Relaxed structures from a DFT study of S at the Σ3 (112)[1-10] symmetric tilt grain boundary in fcc Rh

They can include metastable forms and reference structures, such as a clean host or a free molecule. Learned potentials proposed many of the starting structures, and made any amorphous part.

A periodic cell (128 Rh and 1 S atoms), relaxed in r2SCAN with the first 24 atoms held:
129
Lattice="5.3749 6.5829 0 -5.3749 6.5829 0 0 0 25.2378" pbc="T T T"
Rh 0.672 1.58 0.533
Rh -2.016 8.163 0.533
Rh 0.672 8.163 0.533
Rh 3.359 8.163 0.533
Rh -3.359 6.036 1.347
Rh -0.672 6.036 1.347
Rh 2.016 6.036 1.347
Rh 4.703 6.036 1.347
Rh -2.016 3.812 1.971
Rh 0.672 3.812 1.971
Rh -2.016 10.395 1.971
Rh 0.672 10.395 1.971
Rh -4.703 7.104 23.267
Rh -2.016 7.104 23.267
Rh 0.672 7.104 23.267
Rh 3.359 7.104 23.267
Rh -0.672 2.744 23.891
Rh 2.016 2.744 23.891
Rh -0.672 9.327 23.891
Rh 2.016 9.327 23.891
Rh -2.016 4.871 24.705
Rh 0.672 4.871 24.705
Rh 3.359 4.871 24.705
Rh 0.672 11.454 24.705
Rh -0.672 1.648 2.806
Rh -3.359 8.231 2.806
Rh -0.672 8.232 2.804
Rh 2.016 8.232 2.804
Rh -4.703 6.026 3.63
Rh -2.016 6.026 3.627
Rh 0.672 6.026 3.623
Rh 3.36 6.025 3.626
Rh -0.673 3.837 4.316
Rh 2.014 3.837 4.317
Rh -0.673 10.421 4.319
Rh 2.015 10.421 4.319
Rh 0.671 1.654 5.128
Rh -2.015 8.235 5.13
Rh 0.671 8.237 5.131
Rh 3.358 8.235 5.13
Rh -3.356 6.048 5.92
Rh -0.664 6.043 5.91
Rh 2.004 6.043 5.909
Rh 4.697 6.048 5.921
Rh -2.013 3.844 6.636
Rh 0.672 3.847 6.637
Rh -2.019 10.427 6.636
Rh 0.672 10.426 6.635
Rh -0.674 1.659 7.444
Rh -3.361 8.242 7.445
Rh -0.671 8.238 7.443
Rh 2.012 8.237 7.442
Rh -4.704 6.054 8.201
Rh -2.007 6.059 8.213
Rh 0.671 6.053 8.244
Rh 3.349 6.058 8.212
Rh -0.674 3.869 8.943
Rh 2.013 3.869 8.943
Rh -0.675 10.443 8.936
Rh 2.015 10.444 8.936
Rh 0.67 1.701 9.747
Rh -1.997 8.247 9.759
Rh 0.67 8.222 9.778
Rh 3.336 8.246 9.758
Rh -3.293 6.029 10.527
Rh 4.633 6.029 10.527
Rh -0.668 6.073 10.62
Rh 2.008 6.072 10.621
Rh -1.986 3.829 11.23
Rh 0.67 3.882 11.242
Rh -2.049 10.412 11.23
Rh 0.67 10.367 11.236
Rh -0.699 1.782 12.132
Rh -0.68 8.293 12.085
Rh 2.019 8.291 12.085
Rh -3.337 8.365 12.131
S -4.705 6.428 12.165
Rh -3.305 4.921 13.177
Rh -0.672 4.987 13.161
Rh 2.01 4.988 13.161
Rh -0.731 11.503 13.176
Rh -1.988 7.135 14.013
Rh 0.67 7.128 13.97
Rh 3.329 7.135 14.013
Rh -4.704 7.253 14.171
Rh -0.7 2.802 14.645
Rh 2.041 2.803 14.645
Rh -0.661 9.337 14.638
Rh 2.002 9.336 14.64
Rh -2.019 4.941 15.477
Rh 0.67 4.949 15.461
Rh 3.36 4.941 15.477
Rh 0.671 11.505 15.519
Rh -3.334 7.135 16.335
Rh -0.667 7.141 16.297
Rh 2.009 7.14 16.297
Rh 4.676 7.135 16.335
Rh -2.02 2.753 16.996
Rh 0.671 2.754 16.988
Rh -2.012 9.336 16.996
Rh 0.671 9.325 16.999
Rh -3.355 4.937 17.808
Rh -0.669 4.937 17.797
Rh 2.01 4.937 17.797
Rh -0.678 11.519 17.808
Rh -4.703 7.129 18.608
Rh -2.006 7.13 18.614
Rh 0.671 7.126 18.602
Rh 3.349 7.13 18.613
Rh -0.673 2.749 19.307
Rh 2.015 2.749 19.307
Rh -0.672 9.33 19.314
Rh 2.014 9.33 19.314
Rh -2.013 4.937 20.112
Rh 0.671 4.936 20.113
Rh 3.356 4.937 20.112
Rh 0.671 11.521 20.112
Rh -3.358 7.125 20.921
Rh -0.67 7.124 20.927
Rh 2.013 7.124 20.927
Rh 4.702 7.125 20.92
Rh -2.015 2.729 21.608
Rh 0.672 2.728 21.607
Rh -2.016 9.312 21.608
Rh 0.672 9.313 21.61
Rh -3.359 4.937 22.433
Rh -0.672 4.935 22.436
Rh 2.015 4.934 22.435
Rh -0.673 11.519 22.433

A periodic cell (127 Rh and 1 S atoms), relaxed in r2SCAN with the first 24 atoms held:
128
Lattice="5.3749 6.5829 0 -5.3749 6.5829 0 0 0 25.2378" pbc="T T T"
Rh 0.672 1.58 0.533
Rh -2.016 8.163 0.533
Rh 0.672 8.163 0.533
Rh 3.359 8.163 0.533
Rh -3.359 6.036 1.347
Rh -0.672 6.036 1.347
Rh 2.016 6.036 1.347
Rh 4.703 6.036 1.347
Rh -2.016 3.812 1.971
Rh 0.672 3.812 1.971
Rh -2.016 10.395 1.971
Rh 0.672 10.395 1.971
Rh -4.703 7.104 23.267
Rh -2.016 7.104 23.267
Rh 0.672 7.104 23.267
Rh 3.359 7.104 23.267
Rh -0.672 2.744 23.891
Rh 2.016 2.744 23.891
Rh -0.672 9.327 23.891
Rh 2.016 9.327 23.891
Rh -2.016 4.871 24.705
Rh 0.672 4.871 24.705
Rh 3.359 4.871 24.705
Rh 0.672 11.454 24.705
Rh -0.672 1.642 2.817
Rh -3.359 8.224 2.815
Rh -0.672 8.224 2.814
Rh 2.016 8.224 2.815
Rh -4.703 6.014 3.643
Rh -2.014 6.014 3.642
Rh 0.671 6.014 3.643
Rh 3.359 6.015 3.644
Rh -0.673 3.824 4.338
Rh 2.015 3.825 4.335
Rh -0.673 10.407 4.337
Rh 2.013 10.408 4.335
Rh -2.013 8.218 5.148
Rh 0.669 8.219 5.149
Rh 0.676 1.636 5.15
Rh 3.354 8.219 5.15
Rh -3.362 6.023 5.949
Rh 2.015 6.023 5.949
Rh -0.673 6.027 5.953
Rh 4.702 6.023 5.951
Rh -2.017 3.822 6.666
Rh 0.673 3.822 6.665
Rh -2.013 10.402 6.671
Rh 0.669 10.402 6.671
Rh -0.674 1.626 7.456
Rh -3.365 8.208 7.465
Rh -0.674 8.21 7.474
Rh 2.018 8.208 7.465
Rh -4.704 6.021 8.279
Rh -2.015 6.02 8.274
Rh 0.67 6.02 8.275
Rh 3.359 6.021 8.279
Rh -0.673 3.839 8.974
Rh 2.017 3.828 8.975
Rh -0.673 10.412 9
Rh 2.012 10.411 8.975
Rh 0.661 1.634 9.787
Rh -2.04 8.202 9.805
Rh 0.693 8.202 9.804
Rh 3.368 8.217 9.787
Rh -3.383 6.032 10.645
Rh 2.036 6.031 10.644
Rh 4.701 6.035 10.646
Rh -0.673 6.049 10.67
Rh -2.023 3.821 11.269
Rh 0.677 3.821 11.269
Rh -2.007 10.384 11.293
Rh 0.661 10.384 11.291
Rh -0.674 1.695 12.091
S -0.677 7.836 12.076
Rh -3.429 8.288 12.072
Rh 2.08 8.289 12.072
Rh -3.37 4.997 13.154
Rh -0.675 4.964 13.162
Rh 2.02 4.998 13.154
Rh -0.675 11.588 13.162
Rh -2.002 7.177 13.908
Rh 0.655 7.178 13.909
Rh -4.692 7.126 13.976
Rh 3.345 7.126 13.976
Rh -0.673 2.774 14.602
Rh 2.011 2.779 14.582
Rh 2.017 9.361 14.582
Rh -0.673 9.385 14.673
Rh -2.017 4.953 15.437
Rh 0.669 4.953 15.438
Rh 3.351 4.95 15.447
Rh 0.675 11.532 15.447
Rh -3.358 7.154 16.261
Rh -0.674 7.161 16.251
Rh 2.011 7.154 16.26
Rh 4.701 7.154 16.263
Rh -2.017 2.761 16.956
Rh 0.67 2.76 16.957
Rh -2.022 9.34 16.971
Rh 0.674 9.34 16.971
Rh -3.358 4.947 17.773
Rh -0.673 4.949 17.767
Rh 2.012 4.947 17.774
Rh -0.673 11.529 17.777
Rh -4.704 7.136 18.574
Rh -2.015 7.134 18.571
Rh 0.67 7.135 18.571
Rh 3.358 7.136 18.573
Rh -0.674 2.754 19.287
Rh 2.015 2.754 19.286
Rh -0.673 9.336 19.292
Rh 2.014 9.337 19.286
Rh -2.016 4.943 20.089
Rh 0.67 4.942 20.089
Rh 3.358 4.943 20.093
Rh 0.672 11.526 20.092
Rh -3.359 7.13 20.901
Rh -0.672 7.129 20.905
Rh 2.014 7.13 20.901
Rh 4.703 7.13 20.898
Rh -2.015 2.733 21.596
Rh 0.67 2.734 21.597
Rh -2.017 9.316 21.597
Rh 0.673 9.316 21.597
Rh -3.359 4.938 22.423
Rh -0.672 4.94 22.423
Rh 2.015 4.939 22.423
Rh -0.672 11.522 22.423

A periodic cell (128 Rh and 1 S atoms), relaxed in r2SCAN with the first 24 atoms held:
129
Lattice="5.3749 6.5829 0 -5.3749 6.5829 0 0 0 25.2378" pbc="T T T"
Rh 0.672 1.58 0.533
Rh -2.016 8.163 0.533
Rh 0.672 8.163 0.533
Rh 3.359 8.163 0.533
Rh -3.359 6.036 1.347
Rh -0.672 6.036 1.347
Rh 2.016 6.036 1.347
Rh 4.703 6.036 1.347
Rh -2.016 3.812 1.971
Rh 0.672 3.812 1.971
Rh -2.016 10.395 1.971
Rh 0.672 10.395 1.971
Rh -4.703 7.104 23.267
Rh -2.016 7.104 23.267
Rh 0.672 7.104 23.267
Rh 3.359 7.104 23.267
Rh -0.672 2.744 23.891
Rh 2.016 2.744 23.891
Rh -0.672 9.327 23.891
Rh 2.016 9.327 23.891
Rh -2.016 4.871 24.705
Rh 0.672 4.871 24.705
Rh 3.359 4.871 24.705
Rh 0.672 11.454 24.705
Rh -0.672 1.637 2.802
Rh -3.359 8.222 2.805
Rh -0.671 8.22 2.802
Rh 2.016 8.22 2.801
Rh -4.704 6.007 3.621
Rh -2.015 6.007 3.621
Rh 0.675 6.003 3.621
Rh 3.356 6.004 3.621
Rh -0.67 3.814 4.318
Rh 2.015 3.812 4.322
Rh -0.675 10.397 4.318
Rh 2.015 10.396 4.31
Rh 0.671 1.625 5.126
Rh -2.016 8.207 5.126
Rh 0.673 8.201 5.12
Rh 3.358 8.201 5.12
Rh -3.361 6.01 5.908
Rh -0.672 6.008 5.91
Rh 2.014 6.006 5.917
Rh 4.701 6.008 5.91
Rh -2.023 3.801 6.62
Rh 0.667 3.807 6.646
Rh -2.012 10.389 6.646
Rh 0.677 10.384 6.621
Rh -0.68 1.609 7.427
Rh -3.36 8.194 7.434
Rh -0.666 8.192 7.427
Rh 2.014 8.186 7.429
Rh -4.708 5.986 8.207
Rh -2.011 5.986 8.206
Rh 0.661 6.001 8.229
Rh 3.369 6.001 8.228
Rh -0.69 3.796 8.94
Rh 2.014 3.81 8.935
Rh 2.015 10.348 8.929
Rh -0.657 10.379 8.94
Rh 0.665 1.584 9.727
Rh -2.013 8.166 9.728
Rh 0.66 8.191 9.773
Rh 3.366 8.191 9.773
Rh -3.361 5.89 10.444
Rh 2.014 6.051 10.489
Rh -0.693 6.018 10.592
Rh 4.722 6.017 10.592
Rh 0.599 3.835 11.227
Rh -1.946 10.419 11.227
Rh -2.025 3.79 11.29
Rh 0.678 10.373 11.29
Rh -3.36 7.826 12.007
Rh -0.684 1.622 12.072
Rh -0.662 8.206 12.072
Rh 2.014 8.231 12.08
S 2.013 3.262 12.802
Rh 2.013 5.439 12.989
Rh -3.362 5.108 13.131
Rh -0.704 5.109 13.152
Rh -0.645 11.693 13.153
Rh -4.724 7.203 14.065
Rh -1.997 7.202 14.064
Rh 0.638 7.26 14.077
Rh 3.39 7.259 14.076
Rh -0.674 2.87 14.611
Rh -0.674 9.453 14.611
Rh 2.014 9.459 14.593
Rh 2.015 2.784 14.871
Rh -2.017 5.005 15.466
Rh 0.662 5.036 15.465
Rh 3.367 5.035 15.465
Rh 0.672 11.588 15.466
Rh -0.673 7.216 16.341
Rh 2.014 7.213 16.324
Rh 4.701 7.215 16.341
Rh -3.361 7.188 16.355
Rh -2.02 2.819 16.987
Rh 0.674 9.402 16.986
Rh 0.646 2.818 17.054
Rh -1.992 9.4 17.055
Rh -3.36 4.986 17.804
Rh -0.677 4.992 17.801
Rh 2.014 4.992 17.793
Rh -0.67 11.575 17.801
Rh -4.706 7.173 18.631
Rh -2.013 7.173 18.631
Rh 0.675 7.171 18.624
Rh 3.355 7.171 18.625
Rh -0.69 2.788 19.333
Rh 2.014 2.792 19.325
Rh -0.656 9.371 19.333
Rh 2.014 9.366 19.311
Rh -2.016 4.97 20.111
Rh 0.671 4.968 20.115
Rh 3.359 4.968 20.114
Rh 0.672 11.553 20.111
Rh -0.671 7.15 20.933
Rh 2.015 7.149 20.93
Rh 4.702 7.15 20.933
Rh -3.359 7.151 20.936
Rh -2.02 2.751 21.616
Rh 0.67 2.753 21.612
Rh -2.014 9.335 21.612
Rh 0.676 9.333 21.615
Rh -3.359 4.948 22.434
Rh -0.672 4.947 22.435
Rh 2.015 4.947 22.436
Rh -0.672 11.53 22.435

A periodic cell (127 Rh and 1 S atoms), relaxed in r2SCAN with the first 24 atoms held:
128
Lattice="5.3749 6.5829 0 -5.3749 6.5829 0 0 0 25.2378" pbc="T T T"
Rh 0.672 1.58 0.533
Rh -2.016 8.163 0.533
Rh 0.672 8.163 0.533
Rh 3.359 8.163 0.533
Rh -3.359 6.036 1.347
Rh -0.672 6.036 1.347
Rh 2.016 6.036 1.347
Rh 4.703 6.036 1.347
Rh -2.016 3.812 1.971
Rh 0.672 3.812 1.971
Rh -2.016 10.395 1.971
Rh 0.672 10.395 1.971
Rh -4.703 7.104 23.267
Rh -2.016 7.104 23.267
Rh 0.672 7.104 23.267
Rh 3.359 7.104 23.267
Rh -0.672 2.744 23.891
Rh 2.016 2.744 23.891
Rh -0.672 9.327 23.891
Rh 2.016 9.327 23.891
Rh -2.016 4.871 24.705
Rh 0.672 4.871 24.705
Rh 3.359 4.871 24.705
Rh 0.672 11.454 24.705
Rh -0.672 1.649 2.816
Rh -3.359 8.229 2.816
Rh -0.672 8.23 2.815
Rh 2.015 8.232 2.817
Rh -4.704 6.025 3.643
Rh -2.016 6.023 3.642
Rh 0.673 6.024 3.643
Rh 3.36 6.021 3.643
Rh -0.669 3.838 4.345
Rh 2.016 3.835 4.336
Rh -0.673 10.418 4.336
Rh 2.011 10.421 4.345
Rh 0.672 1.651 5.147
Rh 0.67 8.234 5.146
Rh 3.359 8.235 5.147
Rh -2.016 8.235 5.154
Rh -3.361 6.047 5.949
Rh -0.673 6.046 5.949
Rh 2.013 6.045 5.952
Rh 4.702 6.045 5.953
Rh 0.677 3.846 6.669
Rh -2.017 3.852 6.672
Rh -2.015 10.424 6.673
Rh 0.666 10.429 6.668
Rh -0.672 1.652 7.467
Rh -3.358 8.243 7.471
Rh -0.676 8.243 7.471
Rh 2.012 8.235 7.466
Rh -2.016 6.043 8.279
Rh 3.359 6.041 8.261
Rh -4.695 6.054 8.278
Rh 0.663 6.053 8.277
Rh -0.675 3.859 8.963
Rh 2.023 3.858 9.023
Rh -0.684 10.442 9.024
Rh 2.015 10.442 8.963
Rh 0.682 1.658 9.799
Rh -2.017 8.213 9.798
Rh 0.658 8.241 9.799
Rh 3.357 8.246 9.794
Rh 1.978 6.079 10.645
Rh 4.738 6.078 10.646
Rh -3.354 6.085 10.668
Rh -0.68 6.084 10.668
Rh -2.017 3.848 11.269
Rh 0.583 3.813 11.263
S 3.357 4.34 11.252
Rh 0.759 10.396 11.264
Rh -0.684 1.707 12.09
Rh 2.023 8.289 12.091
Rh -3.363 8.352 12.07
Rh -0.673 8.354 12.07
Rh 2.014 4.919 13.121
Rh -0.677 11.5 13.121
Rh -3.366 4.98 13.163
Rh -0.671 4.979 13.164
Rh -4.696 7.102 13.943
Rh -2.017 7.114 13.923
Rh 0.661 7.101 13.943
Rh 3.358 7.084 13.948
Rh -0.675 2.741 14.59
Rh 2.012 2.719 14.614
Rh -0.673 9.303 14.615
Rh 2.013 9.323 14.591
Rh -2.018 4.915 15.434
Rh 0.67 4.91 15.439
Rh 3.357 4.901 15.427
Rh 0.67 11.493 15.439
Rh 2.009 7.116 16.241
Rh 4.705 7.116 16.241
Rh -3.36 7.117 16.255
Rh -0.675 7.117 16.254
Rh -2.017 2.723 16.951
Rh 0.667 2.723 16.961
Rh -2.017 9.306 16.959
Rh 0.673 9.306 16.961
Rh -3.361 4.916 17.766
Rh -0.673 4.915 17.766
Rh 2.016 4.915 17.762
Rh -0.675 11.498 17.763
Rh -4.705 7.108 18.566
Rh -2.016 7.111 18.568
Rh 0.673 7.108 18.566
Rh 3.358 7.109 18.559
Rh -0.675 2.73 19.285
Rh 2.013 2.732 19.285
Rh -0.672 9.315 19.286
Rh 2.016 9.312 19.285
Rh -2.016 4.924 20.083
Rh 0.672 4.924 20.088
Rh 3.359 4.926 20.085
Rh 0.671 11.507 20.087
Rh -3.36 7.114 20.899
Rh -0.673 7.115 20.899
Rh 2.014 7.114 20.897
Rh 4.703 7.113 20.897
Rh -2.016 2.72 21.594
Rh 0.671 2.721 21.595
Rh -2.016 9.304 21.593
Rh 0.673 9.303 21.595
Rh -3.36 4.932 22.422
Rh -0.672 4.933 22.421
Rh 2.015 4.932 22.421
Rh -0.672 11.515 22.422

A periodic cell (127 Rh and 1 S atoms), relaxed in r2SCAN with the first 24 atoms held:
128
Lattice="5.3749 6.5829 0 -5.3749 6.5829 0 0 0 25.2378" pbc="T T T"
Rh 0.672 1.58 0.533
Rh -2.016 8.163 0.533
Rh 0.672 8.163 0.533
Rh 3.359 8.163 0.533
Rh -3.359 6.036 1.347
Rh -0.672 6.036 1.347
Rh 2.016 6.036 1.347
Rh 4.703 6.036 1.347
Rh -2.016 3.812 1.971
Rh 0.672 3.812 1.971
Rh -2.016 10.395 1.971
Rh 0.672 10.395 1.971
Rh -4.703 7.104 23.267
Rh -2.016 7.104 23.267
Rh 0.672 7.104 23.267
Rh 3.359 7.104 23.267
Rh -0.672 2.744 23.891
Rh 2.016 2.744 23.891
Rh -0.672 9.327 23.891
Rh 2.016 9.327 23.891
Rh -2.016 4.871 24.705
Rh 0.672 4.871 24.705
Rh 3.359 4.871 24.705
Rh 0.672 11.454 24.705
Rh -0.671 1.645 2.813
Rh -3.36 8.23 2.811
Rh -0.671 8.227 2.809
Rh 2.018 8.231 2.812
Rh -4.703 6.026 3.639
Rh -2.015 6.025 3.65
Rh 0.675 6.026 3.648
Rh 3.361 6.026 3.638
Rh -0.671 3.835 4.331
Rh 2.015 3.837 4.327
Rh -0.671 10.422 4.327
Rh 2.016 10.419 4.327
Rh 0.674 1.652 5.146
Rh -2.014 8.239 5.142
Rh 0.672 8.239 5.141
Rh 3.361 8.235 5.145
Rh -3.352 6.047 5.939
Rh 2.01 6.047 5.938
Rh 4.704 6.047 5.947
Rh -0.671 6.054 5.955
Rh -2.011 10.426 6.645
Rh 0.672 10.429 6.649
Rh -2.012 3.845 6.654
Rh 0.677 3.846 6.658
Rh -0.667 1.649 7.47
Rh -3.355 8.236 7.467
Rh -0.667 8.229 7.464
Rh 2.016 8.238 7.463
Rh -4.706 6.045 8.268
Rh 3.37 6.039 8.253
Rh -2.013 6.055 8.275
Rh 0.687 6.058 8.289
Rh -0.671 10.442 8.944
Rh -0.667 3.875 8.964
Rh 2.03 3.871 8.958
Rh 2.005 10.466 8.958
Rh 0.685 1.668 9.78
Rh -2.011 8.234 9.795
Rh 0.674 8.248 9.802
Rh 3.35 8.287 9.766
Rh -3.385 6.087 10.633
Rh -0.667 6.082 10.655
Rh 2.112 6.098 10.678
Rh -2.018 3.878 11.247
Rh 0.671 3.862 11.249
Rh -2.022 10.4 11.245
Rh 0.665 10.451 11.236
S 4.387 6.223 11.3
Rh -0.685 1.758 12.101
Rh -3.367 8.307 12.087
Rh -0.676 8.315 12.086
Rh 1.989 8.368 12.103
Rh -3.368 4.976 13.151
Rh -0.677 4.977 13.158
Rh 1.997 4.957 13.171
Rh -0.688 11.537 13.188
Rh -4.696 7.12 13.976
Rh -2.02 7.112 13.957
Rh 0.661 7.112 13.959
Rh 3.329 7.126 13.983
Rh -0.679 2.749 14.605
Rh 2.012 2.747 14.607
Rh -0.679 9.319 14.622
Rh 2.003 9.34 14.608
Rh -2.024 4.921 15.44
Rh 0.665 4.92 15.444
Rh 3.35 4.915 15.464
Rh 0.664 11.503 15.454
Rh -3.362 7.123 16.268
Rh -0.677 7.117 16.268
Rh 2.009 7.125 16.267
Rh 4.699 7.125 16.265
Rh -2.021 2.732 16.964
Rh 0.667 2.732 16.965
Rh -2.019 9.312 16.968
Rh 0.666 9.314 16.967
Rh -3.361 4.922 17.779
Rh -0.676 4.92 17.774
Rh 2.009 4.923 17.778
Rh -0.675 11.505 17.782
Rh -4.706 7.115 18.576
Rh -2.019 7.114 18.575
Rh 0.668 7.115 18.577
Rh 3.355 7.115 18.576
Rh -0.675 2.736 19.291
Rh 2.012 2.736 19.291
Rh -0.676 9.318 19.294
Rh 2.013 9.319 19.291
Rh -2.017 4.928 20.095
Rh 0.668 4.929 20.094
Rh 3.356 4.93 20.094
Rh 0.67 11.512 20.095
Rh -3.361 7.118 20.905
Rh -0.674 7.118 20.907
Rh 2.013 7.118 20.905
Rh 4.702 7.118 20.904
Rh -2.017 2.723 21.598
Rh 0.67 2.723 21.598
Rh -2.018 9.306 21.598
Rh 0.671 9.306 21.598
Rh -3.36 4.933 22.426
Rh -0.673 4.933 22.426
Rh 2.015 4.933 22.425
Rh -0.673 11.516 22.425

A periodic cell (128 Rh and 1 S atoms), relaxed in r2SCAN with the first 24 atoms held:
129
Lattice="5.3749 6.5829 0 -5.3749 6.5829 0 0 0 25.2378" pbc="T T T"
Rh 0.672 1.58 0.533
Rh -2.016 8.163 0.533
Rh 0.672 8.163 0.533
Rh 3.359 8.163 0.533
Rh -3.359 6.036 1.347
Rh -0.672 6.036 1.347
Rh 2.016 6.036 1.347
Rh 4.703 6.036 1.347
Rh -2.016 3.812 1.971
Rh 0.672 3.812 1.971
Rh -2.016 10.395 1.971
Rh 0.672 10.395 1.971
Rh -4.703 7.104 23.267
Rh -2.016 7.104 23.267
Rh 0.672 7.104 23.267
Rh 3.359 7.104 23.267
Rh -0.672 2.744 23.891
Rh 2.016 2.744 23.891
Rh -0.672 9.327 23.891
Rh 2.016 9.327 23.891
Rh -2.016 4.871 24.705
Rh 0.672 4.871 24.705
Rh 3.359 4.871 24.705
Rh 0.672 11.454 24.705
Rh -0.672 1.649 2.804
Rh -3.359 8.232 2.804
Rh -0.672 8.23 2.806
Rh 2.015 8.231 2.806
Rh -4.703 6.025 3.623
Rh -2.015 6.024 3.626
Rh 0.672 6.025 3.63
Rh 3.359 6.025 3.627
Rh -0.673 3.837 4.319
Rh 2.015 3.837 4.319
Rh -0.673 10.418 4.316
Rh 2.014 10.419 4.317
Rh 0.671 1.653 5.131
Rh -2.017 8.233 5.129
Rh 0.671 8.235 5.128
Rh 3.36 8.233 5.13
Rh -3.371 6.041 5.909
Rh -0.678 6.046 5.921
Rh 2.019 6.046 5.92
Rh 4.711 6.041 5.91
Rh -2.019 3.842 6.636
Rh 0.671 3.84 6.635
Rh -2.013 10.425 6.636
Rh 0.671 10.428 6.637
Rh -0.671 1.652 7.443
Rh -3.363 8.234 7.442
Rh -0.674 8.239 7.444
Rh 2.014 8.239 7.445
Rh -4.704 6.05 8.244
Rh -2.026 6.056 8.213
Rh 0.671 6.052 8.201
Rh 3.368 6.056 8.213
Rh -0.675 3.857 8.935
Rh 2.015 3.858 8.936
Rh -0.674 10.45 8.942
Rh 2.013 10.449 8.942
Rh 0.669 8.281 9.747
Rh 0.67 1.636 9.778
Rh -2.039 8.243 9.758
Rh 3.378 8.244 9.758
Rh -0.742 6.025 10.527
Rh 2.081 6.025 10.527
Rh -3.367 6.068 10.621
Rh 4.707 6.069 10.62
Rh -2.049 3.826 11.229
Rh 0.67 3.78 11.235
Rh -1.986 10.409 11.23
Rh 0.67 10.461 11.242
Rh -0.68 1.708 12.085
Rh -3.356 8.288 12.085
Rh -0.699 8.363 12.132
Rh 2.038 8.362 12.131
S 0.669 6.426 12.165
Rh -0.731 4.917 13.175
Rh 2.07 4.917 13.177
Rh -3.365 4.983 13.161
Rh -0.672 11.566 13.161
Rh -4.705 7.124 13.969
Rh -2.046 7.13 14.013
Rh 3.387 7.131 14.012
Rh 0.671 7.248 14.171
Rh 2.002 2.75 14.64
Rh -0.661 2.75 14.638
Rh -0.7 9.381 14.645
Rh 2.041 9.382 14.645
Rh -2.015 4.937 15.477
Rh 0.67 4.918 15.519
Rh 3.356 4.937 15.477
Rh 0.67 11.528 15.461
Rh -3.367 7.136 16.297
Rh -0.7 7.131 16.335
Rh 2.041 7.131 16.334
Rh 4.708 7.137 16.297
Rh -2.012 2.749 16.996
Rh 0.671 2.738 16.999
Rh -2.021 9.332 16.996
Rh 0.67 9.333 16.989
Rh -3.365 4.934 17.797
Rh -0.678 4.933 17.808
Rh 2.02 4.933 17.808
Rh -0.669 11.516 17.797
Rh -4.704 7.123 18.601
Rh -2.027 7.127 18.613
Rh 0.672 7.127 18.608
Rh 3.369 7.128 18.613
Rh -0.672 2.745 19.314
Rh 2.013 2.745 19.314
Rh -0.673 9.329 19.307
Rh 2.014 9.329 19.307
Rh -2.019 4.935 20.112
Rh 0.671 4.936 20.111
Rh 3.362 4.935 20.112
Rh 0.671 11.517 20.113
Rh -3.362 7.122 20.926
Rh -0.673 7.124 20.92
Rh 2.016 7.124 20.92
Rh 4.705 7.122 20.927
Rh -2.016 2.727 21.608
Rh 0.672 2.729 21.611
Rh -2.015 9.31 21.608
Rh 0.672 9.309 21.607
Rh -3.36 4.934 22.435
Rh -0.673 4.936 22.432
Rh 2.016 4.936 22.433
Rh -0.672 11.517 22.436
